Relaxed structures from a DFT study of these cases:
- the reaction C6H6N* + H2O → aniline + OH* at a full inhibitor layer of aniline (bound by aniline → C6H6N* + ½ H2; 5.4 per nm²) on bare Cu(111)
- H2O adsorbed on a full inhibitor layer of aniline (bound by aniline → C6H6N* + ½ H2; 5.4 per nm²) on bare Cu(111)

They can include metastable forms and reference structures, such as a clean host or a free molecule. Learned potentials proposed many of the starting structures, and made any amorphous part.

A slab (C42Cu108H43N7O), relaxed in r2SCAN+rVV10 with the first 54 atoms held:
201
Lattice="13.0813 0 0 -6.5407 11.3288 0 0 0 27.5" pbc="T T F"
Cu 2.907 0 6
Cu 7.267 0 6
Cu 11.628 0 6
Cu 0.727 1.259 6
Cu 5.087 1.259 6
Cu 9.448 1.259 6
Cu -1.454 2.518 6
Cu 2.907 2.518 6
Cu 7.267 2.518 6
Cu 0.727 3.776 6
Cu 5.087 3.776 6
Cu 9.448 3.776 6
Cu -1.454 5.035 6
Cu 2.907 5.035 6
Cu 7.267 5.035 6
Cu -3.634 6.294 6
Cu 0.727 6.294 6
Cu 5.087 6.294 6
Cu -1.454 7.552 6
Cu 2.907 7.552 6
Cu 7.267 7.552 6
Cu -3.634 8.811 6
Cu 0.727 8.811 6
Cu 5.087 8.811 6
Cu -5.814 10.07 6
Cu -1.454 10.07 6
Cu 2.907 10.07 6
Cu 1.454 0 8.056
Cu 5.814 0 8.056
Cu 10.174 0 8.056
Cu -0.727 1.259 8.056
Cu 3.634 1.259 8.056
Cu 7.994 1.259 8.056
Cu 1.454 2.518 8.056
Cu 5.814 2.518 8.056
Cu 10.174 2.518 8.056
Cu -0.727 3.776 8.056
Cu 3.634 3.776 8.056
Cu 7.994 3.776 8.056
Cu -2.907 5.035 8.056
Cu 1.454 5.035 8.056
Cu 5.814 5.035 8.056
Cu -0.727 6.294 8.056
Cu 3.634 6.294 8.056
Cu 7.994 6.294 8.056
Cu -2.907 7.552 8.056
Cu 1.454 7.552 8.056
Cu 5.814 7.552 8.056
Cu -5.087 8.811 8.056
Cu -0.727 8.811 8.056
Cu 3.634 8.811 8.056
Cu -2.907 10.07 8.056
Cu 1.454 10.07 8.056
Cu 5.814 10.07 8.056
Cu 0.01 0.005 10.092
Cu 8.69 0.027 10.134
Cu 6.531 1.208 10.103
Cu 10.871 1.25 10.119
Cu 4.355 2.496 10.091
Cu 8.71 2.49 10.069
Cu 10.917 3.737 10.058
Cu 2.188 3.763 10.114
Cu 0.031 5.038 10.084
Cu 4.326 4.992 10.129
Cu 8.697 5.036 10.063
Cu -2.203 6.27 10.071
Cu 2.197 6.311 10.131
Cu 6.548 6.273 10.083
Cu 0.04 7.537 10.126
Cu 4.363 7.543 10.081
Cu -4.359 7.559 10.115
Cu -2.19 8.785 10.068
Cu 2.176 8.802 10.09
Cu 6.516 8.776 10.133
Cu -0.029 10.046 10.136
Cu -4.354 10.061 10.116
Cu 4.366 10.052 10.072
Cu -2.227 11.301 10.13
Cu 2.172 1.276 10.155
Cu -0.03 2.463 10.177
Cu 6.507 3.769 10.151
Cu 9.432 3.788 11.96
Cu -1.43 4.984 12.033
Cu 5.101 6.236 12.024
Cu -1.406 7.483 12.028
Cu 2.924 10.144 12.016
Cu 5.101 1.187 12.071
Cu 7.275 2.445 12.084
Cu 0.706 3.721 12.076
Cu -3.558 6.247 12.118
Cu 7.238 7.568 12.14
Cu -1.565 10.001 12.133
Cu 7.241 10.037 12.064
Cu 5.098 11.31 12.068
Cu 2.829 0.053 12.22
Cu 2.973 2.575 12.187
Cu 7.25 4.922 12.187
Cu 2.848 5.112 12.182
Cu 3.014 7.629 12.151
Cu -3.64 8.768 12.182
Cu 0.79 8.769 12.178
Cu 5.105 8.829 12.241
Cu 0.689 1.214 12.314
Cu 9.445 1.246 12.297
Cu 11.609 2.509 12.273
Cu 5.13 3.713 12.269
Cu 0.717 6.265 12.254
Cu 0.698 11.288 12.292
O 8.036 6.287 13.453
N 10.272 2.329 13.81
N 3.987 3.258 13.849
N 1.887 5.879 13.841
H -1.93 6.613 13.829
N 3.95 8.41 13.843
N -2.632 9.255 13.827
N 0.512 9.956 13.764
N 1.833 0.688 13.913
H 9.716 3.181 13.929
H -0.446 9.634 13.929
H 5.365 6.098 14.039
H 0.632 3.488 14.125
H 3.528 4.125 14.126
H 2.349 6.747 14.109
H 3.432 9.233 14.148
H 7.282 9.531 14.093
H 5.21 0.837 14.175
H 2.265 1.558 14.219
H -2.999 10.127 14.203
H 8.089 6.403 14.41
H 11.576 0.105 14.589
C -1.992 7.085 14.817
H 8.379 0.666 14.85
C -2.368 8.427 14.933
C 4.38 2.636 15.047
C 1.515 5.247 15.033
C 5.18 6.616 14.986
C 4.464 7.818 15.004
C -5.499 9.98 15.046
C 4.992 1.381 15.099
C 10.663 1.987 15.11
C 0.884 4.002 15.06
C 1.07 10.01 15.064
C -4.951 11.267 15.074
C 11.344 0.801 15.396
C 1.695 11.163 15.533
H 0.349 8.056 15.591
H -1.386 5.276 15.788
C -1.707 6.301 15.927
H 9.812 3.771 15.967
C 0.828 8.958 15.956
H 6.207 5.107 16.098
H 7.051 8.222 16.131
H 0.088 2.418 16.236
C 10.35 2.85 16.175
C 5.661 6.042 16.154
C -2.474 8.945 16.231
C 7.441 9.229 16.2
C 1.947 0.455 16.332
C 5.322 0.799 16.314
C 4.12 3.283 16.266
C 0.561 3.387 16.256
H 3.635 4.249 16.256
C 1.811 5.851 16.266
H 2.327 6.802 16.276
C 4.247 8.424 16.252
H 3.708 9.364 16.295
H -0.763 11.148 16.331
H 2.381 1.445 16.392
H -2.772 9.976 16.358
C 11.701 0.497 16.7
H 5.671 10.895 16.899
C 1.984 11.295 16.884
H 8.942 0.894 17.244
C -1.821 6.834 17.206
C -2.214 8.161 17.342
C 1.135 9.09 17.3
C 5.413 6.639 17.387
C 4.701 7.834 17.421
C -5.293 9.758 17.439
C 5.072 1.456 17.513
C 10.734 2.552 17.472
C 4.469 2.707 17.477
C 0.847 4 17.471
C 1.474 5.24 17.463
C -4.778 11.048 17.493
C 11.414 1.369 17.745
C 1.7 10.269 17.776
H 0.915 8.27 17.974
H -1.595 6.224 18.072
H 10.494 3.247 18.269
H 5.774 6.179 18.299
H -2.313 8.604 18.328
H 7.669 9.164 18.337
H 2.05 0.16 18.442
H 4.252 3.244 18.395
H 0.589 3.507 18.401
H 1.723 5.738 18.395
H 4.503 8.328 18.367
H 5.341 0.989 18.453
H 11.712 1.123 18.757
H 1.916 10.391 18.832
